Relaxed point defects in CuCdGaS3 (Cm)

Each is one defect in a periodic cell, named by the atoms that it adds and removes. Nearby atoms may have rearranged, and its site needn't be the most stable one. Unless it was free, the lattice is the bulk crystal's, which may come from another functional.

Ga in place of one S atom (Cd8Cu8Ga9S23, charge +3), loosely relaxed in r2SCAN:
48
Lattice="2.3678 7.6942 -5.0173 2.3678 -7.6942 -5.0173 -10.4908 0 -4.9899" pbc="T T T"
Cu -5.715 0.003 -14.965
Cd -2.97 -0.003 -13.408
S -2.976 -1.972 -11.924
S -2.976 1.968 -11.926
Ga -5.272 -1.954 -11.826
Ga -5.271 1.954 -11.823
Ga 1.371 -0.001 -11.577
S -5.93 -3.867 -10.657
S -5.924 0 -10.684
S -5.927 3.866 -10.651
Cu -1.704 -1.937 -10.007
Cu -8.117 0.002 -10.014
Cu -1.706 1.931 -10.011
S -8.561 -5.762 -8.857
S -8.527 -1.926 -8.89
S -2.127 -0.003 -8.884
S -8.526 1.929 -8.889
S -8.564 5.766 -8.859
S -2.17 -3.845 -8.84
S -2.171 3.838 -8.841
Cd -4.662 -3.865 -8.468
Cd -4.599 -0.004 -8.548
Cd -4.662 3.859 -8.46
Cd 1.831 -1.925 -8.416
Cd 1.835 1.92 -8.411
S -5.325 -1.881 -6.978
S -5.326 1.874 -6.977
Ga -1.112 -3.884 -6.854
S 1.123 -3.85 -6.943
Ga -7.608 -1.964 -6.858
Ga -1.121 -0.002 -6.893
S 1.121 -0.003 -6.945
Ga -7.608 1.961 -6.857
S 1.122 3.847 -6.941
Ga -1.112 3.879 -6.857
S -8.275 -0.001 -5.751
S -1.872 -5.784 -5.663
S -1.872 5.78 -5.667
S -1.776 -1.919 -5.632
S -1.774 1.915 -5.633
Cu -3.964 -2.274 -5.266
Cu -3.964 2.267 -5.268
Cu 2.355 -3.858 -5.014
Cu 2.359 3.861 -5.012
Ga -4.118 -0.003 -4.438
Cd -0.468 -1.966 -3.398
Cd -0.467 1.961 -3.398
S -1.192 -0.002 -1.926

Ga in place of one S atom (Cd8Cu8Ga9S23, charge -1), relaxed in r2SCAN:
48
Lattice="2.3678 7.6942 -5.0173 2.3678 -7.6942 -5.0173 -10.4908 0 -4.9899" pbc="T T T"
S -3.04 -1.935 -12.003
S -3.035 1.939 -12.004
Ga -5.405 -1.89 -11.858
Ga -5.4 1.89 -11.86
S -5.881 -3.946 -10.709
S -5.875 3.949 -10.708
Ga -5.913 0.002 -10.462
Cu -1.732 -1.897 -10.099
Cu -1.722 1.908 -10.104
S -8.56 -5.721 -8.99
S -8.561 5.726 -8.989
S -2.142 -3.806 -8.884
S -8.476 -1.982 -8.878
S -2.117 0.007 -8.875
S -8.469 1.981 -8.882
S -2.143 3.81 -8.882
Cd -4.647 -3.845 -8.471
Cd 1.866 -1.893 -8.52
Cd 1.869 1.903 -8.515
Cd -4.648 3.849 -8.468
Cd -4.635 0.004 -8.332
S 1.113 -3.811 -7.036
S 1.153 0.003 -6.965
S 1.114 3.818 -7.028
Ga -1.158 -3.84 -6.882
Ga -1.133 0.003 -6.881
Ga -1.156 3.843 -6.881
S -5.239 -1.981 -6.847
Ga -7.493 -1.899 -6.815
Ga -7.493 1.901 -6.815
S -5.241 1.987 -6.845
S -1.844 -5.772 -5.691
S -1.791 -1.921 -5.65
S -8.235 0.001 -5.68
S -1.85 5.775 -5.692
S -1.789 1.924 -5.648
Cu 2.414 -3.845 -5.15
Cu 2.424 3.852 -5.141
Cu -4.001 -1.941 -4.926
Cu -3.999 1.942 -4.929
Cu 2.023 -0.002 -4.829
S -4.516 0.002 -3.861
Cd -0.486 -1.938 -3.445
Cd -7.014 0.002 -3.374
Cd -0.48 1.941 -3.443
S -1.242 0.002 -1.995
Ga -3.52 0 -1.863
Cu 0.01 0.002 -0.036

Ga in place of one S atom (Cd8Cu8Ga9S23, charge -3), loosely relaxed in r2SCAN:
48
Lattice="2.3678 7.6942 -5.0173 2.3678 -7.6942 -5.0173 -10.4908 0 -4.9899" pbc="T T T"
Ga -5.209 -1.878 -11.976
Ga -5.211 1.88 -11.978
Ga -6.119 0.002 -10.872
S -5.875 -3.806 -10.67
S -5.871 3.81 -10.671
Cu -1.778 -1.823 -10.07
Cu -1.774 1.827 -10.073
Cu -7.913 0.008 -9.332
S -8.517 -5.657 -9.056
S -8.518 5.664 -9.055
S -2.656 0.005 -9.021
S -2.099 -3.807 -8.872
S -2.098 3.81 -8.875
S -8.643 -2.006 -8.714
S -8.646 2.017 -8.712
Cd -4.582 -3.673 -8.493
Cd -5.194 0.004 -8.533
Cd -4.579 3.675 -8.493
Cd 1.911 -1.802 -8.415
Cd 1.915 1.806 -8.413
Ga -0.842 -0.015 -7.496
S -5.264 -5.658 -7.093
S -5.263 5.661 -7.092
S 1.066 -3.777 -7.016
S 1.07 3.784 -7.016
Ga -1.206 -3.812 -6.803
S -5.346 -1.927 -6.821
S -5.348 1.934 -6.819
Ga -1.203 3.813 -6.807
Ga -7.605 -1.959 -6.718
S 2.037 0.002 -6.656
Ga -7.607 1.965 -6.718
S -1.822 -1.916 -5.709
S -1.817 1.916 -5.714
S -1.855 -5.795 -5.61
S -8.264 0.002 -5.59
S -1.856 5.795 -5.613
Cu 2.402 -3.721 -5.149
Cu 2.408 3.73 -5.15
Cu -3.987 -1.939 -4.958
Cu -3.983 1.945 -4.961
S -4.464 0.003 -3.836
Cd -0.659 -1.963 -3.487
Cd -0.663 1.971 -3.487
Cd -6.948 0.001 -3.376
S -1.281 0.004 -1.984
Ga -3.544 0.001 -1.795
Cu -0.028 0.002 -0.03

Ga in place of one S atom (Cd8Cu8Ga9S23, charge +2, atomic moments summing to 0.7 μB), relaxed in r2SCAN:
48
Lattice="2.3678 7.6942 -5.0173 2.3678 -7.6942 -5.0173 -10.4908 0 -4.9899" pbc="T T T"
Cu -5.693 0 -14.932
Cd -2.886 -0.006 -13.43
S -2.961 -1.957 -11.91
S -2.956 1.948 -11.913
Ga -5.258 -1.951 -11.821
Ga -5.253 1.945 -11.816
S -5.927 -3.878 -10.667
S -5.916 -0.003 -10.669
S -5.923 3.872 -10.663
Cu -1.665 -1.948 -9.994
Cu -1.666 1.946 -9.996
S -8.556 -1.929 -8.9
S -2.113 -0.001 -8.874
S -8.555 1.928 -8.899
S -8.539 -5.76 -8.843
S -2.152 -3.867 -8.835
S -2.152 3.864 -8.835
S -8.544 5.759 -8.848
Cd -4.642 -3.905 -8.489
Cd -4.581 -0.006 -8.519
Cd -4.64 3.896 -8.482
Cd 1.837 -1.911 -8.442
Cd 1.843 1.91 -8.438
S 1.12 -3.833 -6.957
S -5.327 -1.931 -7.039
S 1.118 -0.001 -6.951
S -5.326 1.919 -7.035
S 1.124 3.834 -6.956
Ga -7.598 -1.966 -6.889
Ga -1.13 0.001 -6.867
Ga -7.599 1.959 -6.888
Ga -1.123 -3.889 -6.818
Ga -1.118 3.891 -6.82
S -8.252 -0.003 -5.762
S -1.837 -5.766 -5.638
S -1.797 -1.908 -5.62
S -1.793 1.911 -5.621
S -1.838 5.768 -5.643
Cu -3.997 -2.222 -5.269
Cu -3.994 2.219 -5.27
Cu 2.348 -3.858 -5.026
Cu 2.367 0 -5.03
Cu 2.354 3.856 -5.025
Ga -4.317 -0.003 -4.257
Cd -0.5 -1.912 -3.362
Cd -0.499 1.914 -3.362
S -1.18 0.001 -1.859
Ga -3.446 0.003 -1.797

Ga in place of one S atom (Cd8Cu8Ga9S23, charge -2, atomic moments summing to 0.6 μB), relaxed in r2SCAN:
48
Lattice="2.3678 7.6942 -5.0173 2.3678 -7.6942 -5.0173 -10.4908 0 -4.9899" pbc="T T T"
S -2.933 -1.977 -12.051
S -2.933 1.98 -12.051
Ga -5.286 -1.795 -11.871
Ga -5.288 1.796 -11.874
S -5.862 -3.879 -10.713
S -5.86 3.881 -10.712
Ga -6.07 0.001 -10.529
Cu -8.05 -3.805 -10.12
Cu -1.709 -1.884 -10.098
Cu -1.702 1.893 -10.104
Cu -8.046 3.812 -10.117
S -8.514 -5.709 -9.001
S -8.513 5.715 -8.998
S -2.123 -3.798 -8.885
S -2.175 0.007 -8.896
S -2.122 3.802 -8.885
S -8.575 -1.987 -8.827
S -8.573 1.99 -8.828
Cd -4.637 -3.773 -8.499
Cd 1.931 -1.872 -8.471
Cd 1.93 1.877 -8.467
Cd -4.634 3.775 -8.499
Cd -4.734 0.004 -8.443
S 1.1 -3.785 -7.006
S 1.101 3.793 -7.003
Ga -1.167 -3.824 -6.865
S -5.29 -1.951 -6.853
Ga -1.131 0.002 -6.932
S 1.15 0.001 -6.924
S -5.292 1.957 -6.852
Ga -1.165 3.829 -6.866
Ga -7.554 -1.924 -6.798
Ga -7.556 1.926 -6.797
S -1.81 -5.772 -5.66
S -1.819 -1.913 -5.658
S -8.244 0 -5.657
S -1.816 1.917 -5.655
S -1.813 5.773 -5.658
Cu -4.029 -1.944 -4.945
Cu -4.027 1.949 -4.948
Cu 2.118 0.001 -4.825
S -4.491 0.003 -3.86
Cd -0.55 -1.957 -3.431
Cd -6.988 0.002 -3.392
Cd -0.548 1.961 -3.426
S -1.257 0.001 -1.987
Ga -3.523 0 -1.847
Cu 0 0.002 -0.036

Ga in place of one Cu atom (Cd8Cu7Ga9S24, charge +2), loosely relaxed in r2SCAN:
48
Lattice="2.3678 7.6942 -5.0173 2.3678 -7.6942 -5.0173 -10.4908 0 -4.9899" pbc="T T T"
S -2.927 -1.937 -11.992
S -2.928 1.934 -11.993
Ga -5.166 -1.886 -11.826
Ga -5.168 1.882 -11.826
S -5.903 -3.802 -10.685
S -5.9 -0.003 -10.666
S -5.905 3.796 -10.684
Cu -1.692 -1.922 -10.039
Cu -8.117 -0.002 -10.011
Cu -1.693 1.919 -10.041
S -8.573 -5.768 -8.891
S -2.132 -3.844 -8.902
S -8.553 -1.934 -8.886
S -2.132 -0.001 -8.902
S -8.552 1.931 -8.887
S -2.132 3.84 -8.902
S -8.574 5.764 -8.89
Cd 1.717 -1.919 -8.45
Cd 1.717 1.914 -8.451
Cd -4.591 -3.807 -8.443
Cd -4.593 -0.002 -8.421
Cd -4.591 3.804 -8.443
S 1.108 -3.868 -6.978
S 1.108 3.865 -6.979
Ga -1.171 -3.839 -6.882
Ga -7.579 -2.016 -6.875
S -5.331 -1.911 -6.925
Ga -1.169 -0.003 -6.876
S 1.115 -0.002 -6.946
S -5.329 1.908 -6.924
Ga -7.577 2.01 -6.877
Ga -1.171 3.834 -6.881
S -1.84 -5.766 -5.673
S -1.846 -1.924 -5.68
S -1.844 1.918 -5.68
S -1.84 5.761 -5.672
S -8.263 -0.002 -5.629
Cu 2.368 -3.835 -5.067
Cu 2.365 3.833 -5.067
Cu -4.055 -1.934 -5.01
Cu -4.05 1.931 -5.009
S -4.44 -0.002 -3.869
Cd -0.533 -1.988 -3.513
Cd -0.53 1.985 -3.512
Cd -6.888 -0.002 -3.374
S -1.234 -0.002 -1.968
Ga -3.58 -0.002 -1.803
Ga -0.009 -0.002 -0.029

Ga in place of one Cd atom (Cd7Cu8Ga9S24, charge +1), relaxed in r2SCAN:
48
Lattice="2.3678 7.6942 -5.0173 2.3678 -7.6942 -5.0173 -10.4908 0 -4.9899" pbc="T T T"
S -2.894 -1.803 -12.11
S -2.895 1.796 -12.112
Ga -5.223 -1.884 -11.919
Ga -5.225 1.876 -11.919
S -5.868 -3.791 -10.677
S -5.888 -0.004 -10.681
S -5.867 3.783 -10.676
Cu -1.699 -1.898 -10.104
Cu -1.7 1.895 -10.104
Cu -8.1 -3.802 -10.009
Cu -8.101 3.797 -10.007
S -8.551 -5.765 -8.922
S -2.109 -3.825 -8.919
S -2.146 -0.004 -8.909
S -2.11 3.819 -8.917
S -8.55 5.759 -8.921
S -8.565 -1.897 -8.823
S -8.565 1.892 -8.821
Cd -4.569 -3.831 -8.469
Cd 1.828 -1.923 -8.464
Cd 1.827 1.917 -8.464
Cd -4.57 3.825 -8.468
Cd -4.613 -0.004 -8.432
S -5.311 -1.949 -6.952
S 1.109 -0.003 -6.967
S -5.309 1.941 -6.953
Ga -1.165 -3.817 -6.869
S 1.109 -3.824 -6.947
Ga -1.164 -0.004 -6.875
Ga -1.166 3.811 -6.866
S 1.108 3.817 -6.946
Ga -7.57 -1.968 -6.813
Ga -7.568 1.961 -6.812
S -1.832 -5.759 -5.678
S -1.868 -1.903 -5.652
S -1.868 1.895 -5.653
S -1.834 5.752 -5.674
S -8.152 -0.003 -5.476
Cu -4.101 -1.893 -4.993
Cu -10.447 0 -5.042
Cu 2.372 -0.002 -5.032
Cu -4.103 1.885 -4.991
S -4.717 -0.005 -3.822
Cd -0.563 -1.951 -3.43
Ga -7 -0.005 -3.388
Cd -0.562 1.946 -3.432
S -1.291 -0.001 -1.968
Ga -3.564 -0.005 -1.813

Cd in place of one Cu atom (Cd17Cu15Ga16S48, charge +1), relaxed in r2SCAN:
96
Lattice="4.7356 7.6942 -10.0347 -4.7356 7.6942 10.0347 10.4908 7.6942 4.9899" pbc="T T T"
S 7.527 9.637 -6.972
Ga 5.274 9.637 -6.801
S 4.58 7.695 -5.668
S 4.594 11.553 -5.656
S 11.013 13.465 -5.717
Cu 2.365 3.843 -5.013
S 1.917 5.765 -3.887
S 1.917 9.624 -3.886
S 8.365 11.544 -3.905
Cd 5.887 7.695 -3.428
Cd 5.905 11.538 -3.439
Cd 12.18 13.444 -3.435
S 5.166 5.768 -1.965
S 5.167 9.622 -1.964
S 5.199 13.462 -1.962
S 11.587 15.389 -1.955
Ga 2.903 5.788 -1.873
Ga 2.905 9.602 -1.872
Ga 9.313 11.539 -1.874
S 11.581 11.513 -1.949
Ga 2.947 13.406 -1.884
Ga 9.309 15.389 -1.859
S 2.237 3.862 -0.671
S 2.211 7.695 -0.684
S 8.623 9.616 -0.706
S 2.238 11.529 -0.672
S 8.651 13.462 -0.678
S 2.403 15.389 -0.675
S 8.652 17.317 -0.679
Cu 0.021 3.919 -0.039
Cu 6.407 5.769 -0.019
Cu 6.408 9.618 -0.018
Cu 0.02 11.474 -0.039
Cu 6.431 13.464 -0.009
Cu 12.848 15.389 -0.017
Cu 6.432 17.314 -0.01
S -0.453 5.792 1.148
S 5.924 7.693 1.098
S -0.453 9.6 1.148
S 5.984 11.542 1.12
S 6.008 15.389 1.126
S -0.528 2.106 1.24
S -0.528 13.286 1.24
Cd 9.951 9.712 1.47
Cd 3.514 3.868 1.573
Cd 3.452 7.695 1.56
Cd 3.514 11.524 1.572
Cd 9.936 13.482 1.554
Cd 9.936 17.297 1.554
Cd 3.575 15.389 1.657
S 9.144 7.694 2.824
S 9.234 11.546 3.039
S 9.236 19.233 3.039
S 2.795 5.773 3.065
Ga 6.874 7.693 3.115
S 2.796 9.618 3.065
Ga 6.964 11.552 3.136
S 2.791 13.448 3.063
S 9.239 15.39 3.054
Ga 6.966 19.224 3.137
Ga 0.533 5.777 3.166
Ga 0.534 9.613 3.166
Ga 0.538 13.447 3.235
Ga 6.978 15.387 3.153
S 6.277 9.617 4.318
S 6.288 13.464 4.333
S 6.289 17.312 4.333
S -0.142 7.696 4.354
S -0.142 11.531 4.38
Cu -2.371 3.851 5.021
Cu 4.057 5.776 5.002
Cu -2.365 7.696 5.012
Cd 10.437 7.696 4.982
Cu 4.056 9.614 5.002
Cu 4.064 13.467 4.999
Cu 10.49 15.391 4.989
Cu 4.065 17.314 4.998
S 3.623 7.695 6.143
S 3.63 11.541 6.129
S 3.616 15.39 6.128
S -2.799 5.779 6.155
S -2.799 9.611 6.157
Cd 1.148 7.695 6.577
Cd 7.443 9.639 6.598
Cd 1.17 11.547 6.596
Cd 7.562 13.474 6.575
Cd 7.562 17.304 6.574
S 0.464 9.623 8.072
S 6.846 11.57 8.085
Ga 4.594 15.389 8.148
S 6.858 15.389 8.072
Ga -1.788 9.679 8.153
Ga 4.578 11.546 8.16
S 3.887 13.469 9.328
S 1.248 11.541 11.156
Cd 5.216 13.373 11.504

Cu in place of one Cd atom (Cd15Cu17Ga16S48, charge -1), relaxed in r2SCAN:
96
Lattice="4.7356 7.6942 -10.0347 -4.7356 7.6942 10.0347 10.4908 7.6942 4.9899" pbc="T T T"
S 7.586 9.452 -7.086
Ga 5.35 9.596 -6.906
S 4.599 7.696 -5.704
S 4.616 11.532 -5.708
S 11.034 13.468 -5.693
Cu 2.375 7.696 -5.019
Cu 2.386 11.55 -5.009
S 1.923 5.771 -3.874
S 1.923 9.62 -3.874
S 8.348 11.525 -3.912
Cd 5.878 7.696 -3.472
Cd 5.867 11.549 -3.457
Cd 12.328 13.464 -3.448
S 5.173 5.777 -1.964
S 5.173 9.613 -1.963
S 11.597 11.541 -1.961
S 5.182 13.463 -1.959
S 11.593 15.39 -1.969
Ga 9.323 11.548 -1.884
Ga 9.324 15.392 -1.873
Ga 2.904 5.757 -1.848
Ga 2.903 9.633 -1.848
Ga 2.909 13.517 -1.799
S 2.239 3.843 -0.655
S 2.222 7.695 -0.671
S 8.66 9.618 -0.683
S 2.24 11.547 -0.655
S 8.635 13.474 -0.685
S 8.633 17.309 -0.684
S 2.342 15.388 -0.513
Cu 0.006 3.844 -0.001
Cu 6.43 9.623 -0.014
Cu 0.006 11.548 -0.001
Cu 6.397 13.522 0.022
Cu 0.081 15.39 -0.02
Cu 6.394 17.259 0.024
S -0.436 1.914 1.131
S -0.444 5.774 1.132
S 5.994 7.695 1.127
S -0.445 9.618 1.132
S 5.995 11.55 1.122
S -0.436 13.476 1.13
S 5.767 15.389 1.157
Cu 3.484 15.384 1.548
Cd 3.515 3.747 1.599
Cd 3.511 7.695 1.57
Cd 9.958 9.619 1.553
Cd 3.516 11.642 1.6
Cd 9.93 13.474 1.551
Cd 9.93 17.308 1.55
S 2.818 5.747 3.032
S 9.257 7.696 3.049
S 2.817 9.642 3.033
S 9.24 11.542 3.04
S 2.849 13.629 2.952
S 9.182 15.39 3.021
S 9.24 19.239 3.04
Ga 0.551 5.763 3.15
Ga 6.985 7.693 3.147
Ga 0.55 9.625 3.15
Ga 6.968 11.546 3.141
Ga 0.612 13.488 3.13
Ga 6.887 15.387 3.076
Ga 6.969 19.232 3.143
S -0.125 7.695 4.339
S 6.3 9.616 4.341
S -0.119 11.552 4.328
S 6.286 13.458 4.331
S 6.285 17.319 4.329
Cu 4.029 13.478 4.928
Cu 4.025 17.303 4.927
Cu 4.059 5.766 4.994
Cu -2.356 7.696 5.023
Cu 4.06 9.628 4.993
Cu -2.35 11.537 5.025
Cu 10.468 15.39 4.959
S 3.619 7.697 6.132
S 3.614 11.561 6.124
S 3.623 15.39 6.128
S -2.787 5.779 6.185
S -2.788 9.612 6.184
Cd 1.138 7.696 6.595
Cd 7.591 9.623 6.586
Cd 1.133 11.535 6.578
Cd 7.565 13.465 6.563
Cd 7.564 17.316 6.562
S 0.445 9.622 8.077
S 6.862 11.546 8.073
Ga 4.601 15.391 8.148
S 6.873 15.391 8.065
Ga -1.829 9.565 8.235
Ga 4.589 11.539 8.152
S 3.925 13.469 9.352
Cu 1.694 13.464 10.02
S 1.259 11.537 11.158
Cd 5.224 13.468 11.588

One Cu vacancy (Cd16Cu15Ga16S48, charge -1), loosely relaxed in r2SCAN:
95
Lattice="4.7356 7.6942 -10.0347 -4.7356 7.6942 10.0347 10.4908 7.6942 4.9899" pbc="T T T"
S 7.521 9.613 -6.979
Ga 5.238 9.625 -6.923
S 4.594 7.696 -5.693
S 4.591 11.547 -5.688
S 11.018 13.47 -5.704
Cu 8.789 9.615 -5.045
S 1.919 5.775 -3.893
S 1.918 9.618 -3.892
S 8.35 11.538 -3.904
Cd 5.867 7.697 -3.473
Cd 5.873 11.538 -3.462
Cd 12.386 13.479 -3.496
S 5.167 5.775 -1.971
S 5.165 9.618 -1.972
S 11.599 11.564 -1.998
S 5.173 13.458 -1.975
S 11.6 15.389 -1.999
Ga 2.897 5.758 -1.867
Ga 2.895 9.635 -1.867
Ga 9.333 11.54 -1.882
Ga 2.898 13.513 -1.871
Ga 9.339 15.387 -1.89
S 2.224 3.833 -0.685
S 2.22 7.696 -0.684
S 8.666 9.619 -0.676
S 2.224 11.56 -0.684
S 8.655 13.466 -0.689
S 2.183 15.39 -0.702
S 8.654 17.308 -0.69
Cu 6.429 9.62 -0.024
Cu 12.85 11.545 -0.045
Cu 6.422 13.47 -0.021
Cu 12.855 15.391 -0.05
S -0.401 1.854 1.097
S -0.445 5.767 1.122
S 5.955 7.695 1.099
S -0.445 9.626 1.12
S 5.978 11.543 1.115
S -0.403 13.54 1.097
S 5.948 15.389 1.115
Cd 3.437 15.391 1.515
Cd 3.494 3.832 1.559
Cd 3.485 7.696 1.561
Cd 9.926 9.569 1.598
Cd 3.495 11.56 1.559
Cd 9.933 13.457 1.552
Cd 9.932 17.323 1.55
S 2.794 5.767 3.048
S 2.793 9.625 3.049
S 9.228 11.543 3.044
S 9.215 15.39 3.029
S 9.228 19.236 3.043
Ga 0.525 5.767 3.149
Ga 6.971 7.695 3.105
S 9.209 7.695 3.102
Ga 0.524 9.626 3.148
Ga 6.961 11.528 3.139
Ga 0.505 13.462 3.109
S 2.787 13.473 3.055
Ga 6.943 15.392 3.128
Ga 6.96 19.252 3.138
S -0.144 7.696 4.341
S 6.284 9.614 4.33
S -0.145 11.541 4.345
S 6.286 13.464 4.325
S 6.285 17.318 4.326
Cu 4.058 5.769 4.994
Cu 4.059 9.622 4.993
Cu 10.48 11.502 5.009
Cu 4.054 13.469 4.99
Cu 10.48 15.39 4.978
Cu 10.48 19.282 5.009
S -2.829 5.765 6.142
S 3.612 7.696 6.127
S -2.828 9.627 6.142
S 3.615 11.546 6.132
S 3.615 15.389 6.138
Cd 7.652 9.604 6.539
Cd 1.136 7.697 6.583
Cd 1.139 11.549 6.571
Cd 7.57 13.456 6.564
Cd 7.57 17.322 6.565
S 6.864 11.519 8.037
S 6.863 15.389 8.049
S 0.438 9.63 8.059
Ga -1.837 9.573 8.165
Ga 4.599 11.539 8.153
Ga 4.593 15.388 8.161
S 3.931 13.462 9.357
Cu 1.685 9.613 10.014
Cu 8.114 11.541 9.99
Cu 1.695 13.465 10.011
Cu 8.114 15.39 10.005
S 1.241 11.541 11.149
Cd 5.189 13.515 11.632
